Relaxed structures: C2/m TaAs2(20-1) on P63/mmc PdTe(10-10)

4 cells of TaAs2(20-1) on 4 of PdTe(10-10), with [1-12] along [1-21-3]; the film is strained by +3.6% and −0.8% in the plane and −0.4% along its normal. The learned potential PET-MAD placed the film on the substrate, for up to three pairs of terminations. DFT then relaxed up to 6 Å on each side of the interface, with the rest of the substrate held and the rest of the film rigid, and the same atoms of each slab alone.

The interface (48 As, 32 Pd, 24 Ta and 32 Te atoms), relaxed in r2SCAN+rVV10:
136
Lattice="4.1701 5.7084 0 -12.5102 5.7084 0 0 0 40.32" pbc="T T F"
Te 0.007 1.414 6.725
Te -8.333 7.123 6.725
Te -4.163 7.123 6.725
Te 0.007 7.123 6.725
Pd -2.078 2.82 7.924
Pd -10.42 5.717 7.93
Pd -6.25 5.717 7.93
Pd -2.08 5.717 7.93
Pd 2.09 5.717 7.93
Pd -10.418 8.528 7.924
Pd -6.248 8.528 7.924
Pd -2.078 8.528 7.924
Te -8.335 4.269 8.944
Te -4.165 4.269 8.944
Te 0.005 4.269 8.944
Te -8.335 9.978 8.944
Te -2.084 1.422 10.321
Te -10.424 7.13 10.321
Te -6.254 7.13 10.321
Te -2.084 7.13 10.321
Pd -8.34 5.695 11.45
Pd -4.17 5.695 11.45
Pd 0 5.695 11.45
Pd -8.34 11.403 11.45
Pd -4.171 2.861 11.452
Pd -0.001 2.861 11.452
Pd -8.341 8.569 11.452
Pd -4.171 8.569 11.452
Te -6.255 4.281 12.648
Te -2.085 4.281 12.648
Te 2.085 4.281 12.648
Te -6.255 9.99 12.648
Te 0 1.427 13.851
Te -8.34 7.135 13.851
Te -4.17 7.135 13.851
Te 0 7.135 13.851
Pd 2.059 2.899 15.044
Pd -6.272 5.745 15.012
Pd -10.404 5.759 15.023
Pd -2.095 5.766 15.047
Pd 2.076 5.769 15.011
Pd -6.284 2.878 15.12
Pd -2.086 2.906 15.059
Pd -6.254 8.578 15.099
Te -8.371 4.334 16.125
Te -4.197 4.343 16.156
Te 0.007 4.368 16.195
Te -8.349 10.063 16.16
Te -2.091 1.568 17.497
Te -10.454 7.378 17.513
Te -2.107 7.195 17.618
Te -6.161 7.35 17.626
Pd -8.329 5.93 18.305
Pd 0.014 0.159 18.482
Pd -4.227 5.643 18.477
Pd 0.078 5.877 18.555
Pd -8.291 8.757 18.571
Pd -0.122 2.911 18.811
Pd -4.15 2.922 19.286
Te -6.534 4.27 19.38
Te -10.384 4.752 19.571
Te -1.951 4.599 19.682
Te 2.01 4.338 19.804
Pd -3.817 7.752 20.071
As -0.551 2.28 21.585
As -3.789 3.583 21.735
As -9.948 6.535 21.722
As -6.795 5.157 21.815
As 0.843 5.817 21.896
As -2.257 7.252 21.918
As -5.302 8.612 21.877
As -8.391 10.038 21.968
Ta -1.457 4.746 22.536
Ta 1.709 3.327 22.556
Ta -4.526 6.144 22.609
Ta -7.659 7.591 22.584
Ta -2.473 2.114 23.552
Ta -5.647 3.532 23.649
Ta -8.753 4.958 23.596
Ta -11.88 6.412 23.586
As 2.473 5.276 24.148
As -0.642 6.72 24.174
As -3.793 8.116 24.179
As -6.907 9.574 24.192
As -0.184 3.206 24.423
As -3.312 4.628 24.445
As -9.568 7.501 24.435
As -6.429 6.08 24.465
As -2.412 2.394 26.311
As -5.547 3.81 26.339
As -8.675 5.243 26.321
As -11.8 6.678 26.314
As 2.229 4.61 26.55
As -0.899 6.037 26.55
As -4.027 7.464 26.55
As -7.154 8.891 26.55
Ta -0.099 3.498 27.145
Ta -3.226 4.925 27.145
Ta -6.354 6.352 27.145
Ta -9.482 7.779 27.145
Ta -1.177 0.859 28.23
Ta -4.305 2.286 28.23
Ta -7.433 3.713 28.23
Ta -10.56 5.141 28.23
As 0.672 5.453 28.828
As -2.456 6.88 28.828
As -5.584 8.307 28.828
As -8.711 9.734 28.828
As 1.141 1.988 29.051
As -1.987 3.415 29.051
As -5.114 4.842 29.051
As -8.242 6.269 29.051
As -1.107 1.133 30.902
As -4.235 2.56 30.902
As -7.362 3.987 30.902
As -10.49 5.414 30.902
As 0.415 4.777 31.195
As -2.713 6.204 31.195
As -5.84 7.631 31.195
As -8.968 9.059 31.195
Ta 1.206 2.251 31.78
Ta -1.922 3.678 31.78
Ta -5.049 5.105 31.78
Ta -8.177 6.532 31.78
Ta 1.167 6.759 32.781
Ta -1.961 8.187 32.781
Ta -5.088 9.614 32.781
Ta -8.216 11.041 32.781
As 1.958 4.304 33.438
As -1.17 5.731 33.438
As -4.297 7.158 33.438
As -7.425 8.585 33.438
As -0.722 2.066 33.675
As -3.849 3.493 33.675
As -6.977 4.92 33.675
As -10.104 6.347 33.675

The strained slab of C2/m TaAs2(20-1) alone (48 As and 24 Ta atoms), relaxed in r2SCAN+rVV10:
72
Lattice="4.1701 5.7084 0 -12.5102 5.7084 0 0 0 25.6" pbc="T T F"
As -0.608 2.32 6.785
As -3.735 3.747 6.785
As -6.863 5.174 6.785
As -9.99 6.601 6.785
As 0.88 5.801 7.046
As -2.248 7.228 7.046
As -5.375 8.655 7.047
As -8.503 10.083 7.046
Ta 1.665 3.322 7.711
Ta -1.462 4.749 7.711
Ta -4.59 6.176 7.711
Ta -7.717 7.603 7.711
Ta -2.514 2.182 8.708
Ta -5.642 3.609 8.708
Ta -8.77 5.036 8.708
Ta -11.897 6.463 8.708
As 2.449 5.338 9.223
As -0.679 6.765 9.223
As -3.807 8.192 9.223
As -6.934 9.62 9.223
As -0.209 3.246 9.575
As -3.336 4.673 9.575
As -6.464 6.1 9.575
As -9.591 7.527 9.575
As 0.681 0.995 11.435
As -2.446 2.422 11.435
As -5.574 3.849 11.435
As -8.701 5.276 11.435
As 2.199 4.648 11.665
As -0.929 6.075 11.665
As -4.056 7.502 11.665
As -7.184 8.93 11.665
Ta -0.129 3.536 12.26
Ta -3.256 4.963 12.26
Ta -6.384 6.39 12.26
Ta -9.511 7.817 12.26
Ta -1.207 0.898 13.345
Ta -4.335 2.325 13.345
Ta -7.462 3.752 13.345
Ta -10.59 5.179 13.345
As 0.642 5.491 13.943
As -2.486 6.918 13.943
As -5.613 8.345 13.943
As -8.741 9.772 13.943
As 1.111 2.026 14.167
As -2.016 3.453 14.167
As -5.144 4.88 14.167
As -8.271 6.307 14.167
As -1.137 1.171 16.017
As -4.264 2.599 16.017
As -7.392 4.026 16.017
As -10.52 5.453 16.017
As 0.385 4.815 16.31
As -2.743 6.243 16.31
As -5.87 7.67 16.31
As -8.998 9.097 16.31
Ta 1.176 2.289 16.895
Ta -1.952 3.716 16.895
Ta -5.079 5.143 16.895
Ta -8.207 6.57 16.895
Ta 1.137 6.798 17.896
Ta -1.991 8.225 17.896
Ta -5.118 9.652 17.896
Ta -8.246 11.079 17.896
As 1.928 4.342 18.553
As -1.2 5.769 18.553
As -4.327 7.196 18.553
As -7.455 8.623 18.553
As -0.751 2.104 18.79
As -3.879 3.531 18.79
As -7.006 4.958 18.79
As -10.134 6.385 18.79
